Relaxed structures from a DFT study of a Ga dangling bond (backed by three As) near the interface of Al2O3 on In0.5Ga0.5As(110)

They can include metastable forms and reference structures, such as a clean host or a free molecule. Learned potentials proposed many of the starting structures, and made any amorphous part.

A periodic cell (Al120As108Ga60H7In48O180, net moment 1 μB), relaxed in HSE06:
523
Lattice="11.849 12.4576 0 -11.849 12.4576 0 0.4713 -0.3127 30.4117" pbc="T T T"
As 1.658 4.102 0.122
As -4.485 8.259 0.182
As 1.639 8.275 0.167
As 7.362 8.26 0.181
As 1.655 16.599 0.151
As 1.632 20.687 0.193
As -10.215 12.429 0.311
As 1.638 12.464 0.311
As -4.029 16.592 0.436
As 7.818 16.596 0.43
Ga 3.079 6.194 0.48
Ga 3.105 18.653 0.492
Ga -2.768 14.359 0.647
Ga 9.08 14.363 0.646
Ga -2.943 6.451 0.659
Ga -2.898 10.021 0.724
Ga 8.948 10.024 0.722
Ga -2.948 18.91 0.662
Ga -9.111 10.293 0.829
Ga 2.733 10.33 0.841
As -4.093 12.276 0.831
As 7.755 12.279 0.83
Ga -9.093 14.536 0.886
Ga 2.771 14.574 0.877
H -3.27 12.29 2.106
H 8.58 12.294 2.104
In 0.245 4.131 2.348
In 0.296 8.228 2.432
In 0.235 16.594 2.361
In 0.282 20.68 2.442
As -1.385 6.204 2.546
In -5.775 8.215 2.472
In 6.074 8.224 2.47
In -11.675 12.364 2.494
In 0.177 12.367 2.494
In -5.72 16.617 2.501
In 6.13 16.629 2.501
As -1.349 2.037 2.627
As 4.465 6.17 2.563
As -1.387 10.247 2.638
As -7.428 10.259 2.611
As 4.42 10.268 2.614
As -1.348 14.496 2.628
As -7.379 14.573 2.627
As 4.476 14.582 2.629
As 4.453 18.629 2.582
As -1.401 18.66 2.558
As -1.39 22.702 2.638
In -5.994 12.397 2.697
In 5.857 12.404 2.698
As 1.709 4.123 4.567
Ga -2.792 6.189 4.627
As -4.202 8.244 4.585
As 1.755 8.22 4.612
As 7.639 8.245 4.589
As -10.115 12.399 4.62
As 1.735 12.402 4.621
Ga -2.836 14.479 4.646
Ga 9.013 14.475 4.645
As -4.179 16.566 4.619
As 1.702 16.579 4.578
As 7.678 16.568 4.615
Ga -2.805 18.646 4.634
As 1.746 20.679 4.62
Ga 3.151 6.155 4.66
Ga -8.769 10.307 4.694
Ga -2.842 10.319 4.655
Ga 3.081 10.31 4.698
Ga 9.005 10.315 4.657
As -4.24 12.406 4.668
As 7.609 12.402 4.669
Ga -8.774 14.51 4.697
Ga 3.076 14.513 4.696
Ga 3.137 18.613 4.659
As -1.466 2.021 6.712
In 0.129 4.1 6.663
As -1.461 6.176 6.713
As 4.476 6.165 6.739
In -5.778 8.238 6.687
In 0.128 8.25 6.665
In 6.067 8.24 6.694
As -7.368 10.323 6.722
As -1.463 10.335 6.704
As 4.479 10.325 6.726
In -11.714 12.41 6.694
In 0.135 12.411 6.694
As -1.468 14.477 6.714
In -5.775 16.556 6.712
In 0.124 16.557 6.671
In 6.078 16.558 6.705
As -1.468 18.633 6.717
As 4.475 18.623 6.727
In 0.122 20.707 6.672
As -1.465 22.793 6.706
In -5.794 12.416 6.776
In 6.055 12.415 6.777
As -7.392 14.492 6.756
As 4.46 14.494 6.754
As 1.698 4.102 8.773
Ga -2.824 6.173 8.798
Ga 3.075 6.174 8.777
As -4.187 8.25 8.771
As 1.708 8.254 8.756
As 7.662 8.251 8.775
Ga -8.763 10.324 8.764
Ga -2.827 10.333 8.773
Ga 3.084 10.324 8.768
Ga 9.02 10.335 8.775
As -10.131 12.405 8.78
As -4.194 12.412 8.837
As 1.718 12.406 8.781
As 7.655 12.414 8.838
Ga -8.776 14.492 8.823
Ga -2.822 14.481 8.802
Ga 3.075 14.492 8.822
Ga 9.029 14.483 8.8
As -4.193 16.551 8.801
As 1.698 16.56 8.775
As 7.657 16.553 8.796
Ga -2.827 18.63 8.802
Ga 3.075 18.632 8.768
As 1.708 20.712 8.757
As 4.464 6.171 10.817
In -5.791 8.239 10.845
In 6.057 8.24 10.848
As -7.363 10.329 10.793
As -1.48 10.337 10.84
As 4.485 10.33 10.796
As 4.464 18.629 10.809
As -1.48 22.794 10.84
In 0.132 -0.048 10.868
As -1.47 2.029 10.882
In 0.134 4.093 10.883
As -1.46 6.174 10.881
In 0.128 8.263 10.851
In -5.809 12.429 10.909
In 0.132 12.41 10.869
In 6.04 12.429 10.909
As -7.41 14.489 10.903
As -1.47 14.486 10.883
As 4.44 14.489 10.903
In -5.798 16.551 10.877
In 0.134 16.551 10.885
In 6.052 16.552 10.873
As -1.46 18.632 10.883
In 0.129 20.72 10.852
Ga -2.933 10.355 12.848
Ga 8.916 10.355 12.848
As 1.763 4.098 12.947
Ga -2.852 6.173 12.946
Ga 3.112 6.179 12.87
As 1.756 8.264 12.899
Ga -8.686 10.327 12.863
Ga 3.162 10.327 12.865
As -10.097 12.375 12.934
As 1.752 12.375 12.935
Ga -2.866 14.49 12.948
Ga 8.982 14.489 12.946
As 1.764 16.556 12.948
Ga -2.852 18.631 12.948
Ga 3.113 18.637 12.864
As 1.757 20.722 12.899
As -4.239 8.232 12.951
As 7.61 8.233 12.953
As -4.264 12.448 13.013
As 7.585 12.448 13.013
Ga -8.738 14.462 13.014
Ga 3.112 14.462 13.014
As -4.243 16.57 12.988
As 7.606 16.57 12.985
As -1.39 2.058 14.945
In 0.097 8.328 14.928
As -1.579 10.296 14.859
As -7.265 10.399 14.878
As 4.582 10.399 14.88
In 0.002 12.35 14.88
In 11.851 12.35 14.88
As -1.389 14.516 14.947
In 0.098 20.786 14.929
As -1.578 22.753 14.859
In 0.193 4.111 15.031
As -1.416 6.179 14.986
As 4.377 6.171 14.982
In -5.845 8.22 15.041
In 6.003 8.221 15.042
In 0.193 16.568 15.032
As -1.415 18.637 14.988
As 4.378 18.629 14.978
In -5.856 16.55 15.084
In 5.992 16.55 15.081
As -7.395 14.461 15.152
As 4.454 14.462 15.152
In -5.612 12.459 15.311
In 6.236 12.459 15.31
Ga 2.605 6.452 16.697
Ga -8.829 10.301 16.735
Ga 3.017 10.3 16.737
Ga 2.608 18.909 16.695
Ga -2.915 10.281 16.934
Ga 8.933 10.281 16.933
As -10.227 12.367 16.92
As 1.621 12.368 16.922
As -3.959 16.337 16.947
As 7.889 16.338 16.945
Ga -2.838 6.056 16.999
Ga -9.046 14.489 17.023
Ga 2.802 14.49 17.024
Ga -2.837 18.514 16.999
As 1.368 8.483 17.138
As 1.372 20.94 17.138
As -4.278 8.093 17.171
As 7.57 8.093 17.171
Ga -2.322 14.299 17.233
Ga 9.524 14.298 17.229
As 1.479 4.252 17.325
As 1.48 16.71 17.325
As -4.03 12.464 17.441
As 7.818 12.463 17.44
H -7.88 10.402 18.004
H 3.965 10.4 18.007
H -4.735 16.448 18.241
H 7.113 16.448 18.239
O 3.578 6.632 18.335
O -1.52 9.974 18.3
O 3.58 19.089 18.334
O -1.52 22.43 18.299
O -1.095 2.783 18.435
O -1.093 15.244 18.439
O -1.895 5.53 18.845
O -1.895 17.99 18.845
O -8.457 13.906 18.901
O 3.39 13.907 18.903
Al -0.557 4.39 19.052
O -1.394 12.905 19.078
O 10.456 12.903 19.076
O -6.87 16.514 19.148
O 4.978 16.513 19.147
Al -0.556 16.852 19.058
Al -0.866 11.323 19.223
Al 10.984 11.321 19.222
Al -9.755 12.59 19.289
Al 2.092 12.592 19.291
Al 3.79 5.278 19.409
Al 3.79 17.736 19.41
Al 3.858 7.843 19.578
Al -4.813 8.437 19.622
Al 7.036 8.438 19.62
O -6.688 9.019 19.586
O 5.16 9.02 19.586
Al 3.859 20.3 19.578
Al -2.115 9.092 19.736
O -3.805 9.864 19.697
O 8.044 9.865 19.694
O 0.794 11.165 19.735
Al -2.116 21.55 19.735
O 0.795 23.621 19.733
O -3.092 7.649 19.875
O -3.093 20.108 19.874
Al -0.703 1.794 19.951
Al -0.706 14.254 19.954
Al -7.834 15.133 19.998
Al 4.014 15.134 20
O -5.585 11.559 20.074
O 6.263 11.559 20.075
O 2.779 4.077 20.239
O 2.776 16.536 20.238
O 1.094 1.352 20.268
Al -2.854 6.016 20.252
Al -6.996 10.606 20.337
Al 4.852 10.607 20.337
O -8.651 11.271 20.255
O 3.198 11.274 20.256
O 1.091 13.811 20.271
Al -2.855 18.475 20.251
O 0.731 5.711 20.437
O 2.298 8.365 20.351
O -5.921 14.749 20.428
O 5.928 14.749 20.427
Al -5.617 16.466 20.409
Al 6.231 16.466 20.408
O 0.723 18.166 20.433
O 2.296 20.819 20.351
O -4.506 5.373 20.539
O 4.52 6.495 20.522
Al 1.888 10.102 20.543
O -4.507 17.832 20.537
O 4.521 18.953 20.522
Al 1.888 22.557 20.541
O -0.921 3.593 20.713
O -0.569 8.525 20.682
O -0.928 16.053 20.717
O -0.57 20.982 20.68
O -1.784 10.717 20.778
O 10.065 10.715 20.777
Al -3.754 11.19 20.775
Al 8.094 11.189 20.773
Al -5.54 13.123 20.769
Al 6.309 13.124 20.769
Al 0.793 7.393 20.912
Al 0.79 19.849 20.911
O -3.813 12.972 21.126
O 8.037 12.971 21.123
O -5.156 7.938 21.395
O 6.692 7.94 21.393
Al 1.663 4.615 21.498
Al 1.658 17.072 21.495
Al 5.931 6.317 21.606
Al 5.93 18.772 21.609
O -1.193 13.66 21.703
O 10.662 13.655 21.7
O -8.313 14.589 21.678
O 3.535 14.593 21.681
Al 1.842 1.782 21.793
Al 1.841 14.241 21.795
O -2.019 5.919 21.868
O -6.404 16.957 21.927
O 5.438 16.956 21.923
O -2.025 18.378 21.87
Al -0.67 9.934 21.983
Al -0.672 22.39 21.982
O -6.877 10.177 22.11
O 4.972 10.178 22.11
O -6.619 12.859 22.082
O 5.23 12.861 22.082
Al -1.632 4.185 22.232
O 1.187 9.95 22.159
Al -2.85 13.864 22.243
Al 9.006 13.858 22.238
Al -1.639 16.644 22.236
O 1.186 22.407 22.157
O -4.1 10.475 22.404
O 7.75 10.476 22.403
O 1.13 3.199 22.519
O 1.127 15.658 22.519
Al -5.401 9.246 22.551
Al 6.449 9.247 22.55
O -3.116 15.597 22.618
O 8.742 15.591 22.609
O 2.622 5.429 22.733
O 0.571 7.08 22.724
O 2.616 17.889 22.727
O 0.567 19.536 22.723
Al -1.218 7.142 23.001
O -10.445 12.956 22.963
O 1.401 12.96 22.966
Al -7.04 14.417 22.997
Al 4.81 14.42 22.998
Al -1.221 19.598 23.003
Al -0.395 12.875 23.064
Al 11.458 12.872 23.062
O 5.189 6.589 23.172
O -1.428 8.869 23.193
Al -7.098 11.596 23.242
Al 4.75 11.598 23.242
O 5.187 19.043 23.176
O -1.429 21.326 23.193
Al 4.323 5.021 23.347
O -0.814 11.233 23.299
O 11.036 11.231 23.298
Al 4.313 17.48 23.341
O -0.721 4.374 23.719
Al 1.958 9.656 23.724
O -2.914 12.887 23.719
O 8.936 12.885 23.716
O -0.724 16.834 23.72
Al 1.957 22.114 23.722
O 2.886 8.174 23.838
O 2.884 20.633 23.836
Al 1.961 6.613 23.92
O -5.41 14.413 23.889
O 6.441 14.416 23.889
Al 1.958 19.071 23.921
Al -3.9 11.38 23.956
Al 7.948 11.38 23.955
O -7.584 15.861 24.043
O 4.269 15.866 24.047
O -8.653 10.891 24.135
O 3.197 10.891 24.136
Al 7.591 15.747 24.111
Al -4.273 15.752 24.123
O -5.72 8.722 24.182
O 6.133 8.722 24.182
O -5.6 11.68 24.193
O 6.249 11.681 24.191
O -7.768 13.182 24.163
O 4.08 13.185 24.163
Al 0.462 2.985 24.298
Al 0.46 15.445 24.298
O -0.674 1.55 24.373
Al 4.523 7.643 24.404
O -0.677 14.012 24.374
Al 4.519 20.099 24.404
Al -9.512 13.013 24.486
Al 2.336 13.02 24.488
O -1.727 6.697 24.619
Al -1.136 10.034 24.601
O -1.735 19.153 24.62
Al -1.136 22.491 24.601
O -4.966 17.186 24.689
O 6.926 17.199 24.657
O 3.606 6.018 24.917
O 0.69 9.681 24.916
O 3.589 18.479 24.912
O 0.69 22.138 24.916
O 2.054 2.229 24.96
O -2.986 10.273 24.958
O 8.864 10.273 24.957
O 2.055 14.693 24.96
Al -2.352 13.737 25.229
Al 9.5 13.731 25.228
Al -0.617 5.327 25.258
Al -5.855 13.118 25.271
Al 5.995 13.119 25.271
Al -0.621 17.786 25.261
O 0.905 6.387 25.391
O -3.042 15.372 25.354
O 8.813 15.365 25.35
O 0.898 18.848 25.392
Al -8.164 15.235 25.575
Al 3.687 15.241 25.578
O 0.242 3.835 25.855
Al -5.301 8.494 25.898
Al 6.548 8.496 25.899
O 0.237 16.293 25.856
Al -8.532 11.026 25.974
Al 3.317 11.032 25.974
O -9.802 12.253 26.04
O 2.046 12.258 26.041
O -4.14 12.922 25.957
O 7.711 12.918 25.955
O -4.328 7 26.068
Al -2.579 7.02 26.149
O -7.033 8.164 26.123
O 4.816 8.168 26.121
O -4.334 19.454 26.075
Al -2.585 19.475 26.152
O -6.925 11.461 26.305
O 4.926 11.464 26.303
O -6.842 14.253 26.337
O 5.009 14.255 26.336
Al -5.021 17.76 26.315
Al 6.845 17.757 26.286
O -1.08 10.311 26.376
O -1.081 22.766 26.375
Al 3.779 5.607 26.648
Al 3.775 18.064 26.642
O 2.992 3.981 26.734
O 2.987 16.44 26.737
O -1.654 5.638 26.754
O 2.517 9.711 26.82
Al 0.651 9.944 26.769
Al -2.87 10.09 26.781
Al 8.979 10.09 26.78
O -1.66 18.093 26.756
O 2.517 22.164 26.821
Al 0.65 22.399 26.769
O -4.717 9.807 26.916
O 7.133 9.809 26.915
O -1.77 13.868 26.876
O 10.078 13.863 26.877
O 5.362 5.456 27.129
Al 1.177 6.812 27.136
O 5.366 17.888 27.07
Al 1.176 19.269 27.138
Al -2.875 15.498 27.157
Al 8.975 15.496 27.153
Al 1.32 3.662 27.251
O -2.402 8.36 27.273
Al 1.317 16.121 27.25
O -2.405 20.816 27.274
O 2.893 6.962 27.43
O 2.893 19.417 27.43
Al 3.732 8.566 27.508
O -4.131 16.75 27.494
O 7.722 16.752 27.482
Al 3.733 21.018 27.51
O 0.298 8.27 27.576
O 0.297 20.727 27.58
Al -6.096 10.724 27.682
Al 5.755 10.726 27.68
Al -3.935 12.788 27.719
Al 7.917 12.79 27.718
O 0.939 1.967 27.812
Al -10.094 12.771 27.82
Al 1.756 12.773 27.824
O 0.939 14.429 27.819
O 0.74 5.264 27.944
O 0.737 17.722 27.945
O -2.781 11.459 27.97
O 0.497 11.453 27.957
O 9.069 11.458 27.971
O 0.496 23.909 27.955
Al -6.893 13.656 28.081
Al 4.958 13.657 28.079
Al -0.768 1.847 28.235
O -8.46 12.999 28.243
O 3.392 12.998 28.24
Al -0.769 14.306 28.236
O -1.45 3.497 28.304
Al -0.996 5.199 28.339
O -5.57 12.323 28.292
O 6.281 12.324 28.291
O -3.808 14.432 28.276
O 8.037 14.436 28.271
O -1.452 15.955 28.31
Al -0.998 17.657 28.342
O -7.111 9.572 28.471
O 4.741 9.573 28.467
Al -1.189 8.245 28.609
Al -1.191 20.702 28.61
Al -1.131 11.473 28.772
Al 10.718 11.473 28.772
Al -4.896 15.754 28.864
Al 6.949 15.763 28.854
O -6.419 15.012 29.023
O 5.43 15.013 29.024
O -1.339 6.596 29.337
O -1.343 19.054 29.34
O -1.273 9.805 29.475
O -1.155 13.157 29.492
O 10.694 13.156 29.491
O -1.273 22.262 29.476
H 4.65 18.349 29.753
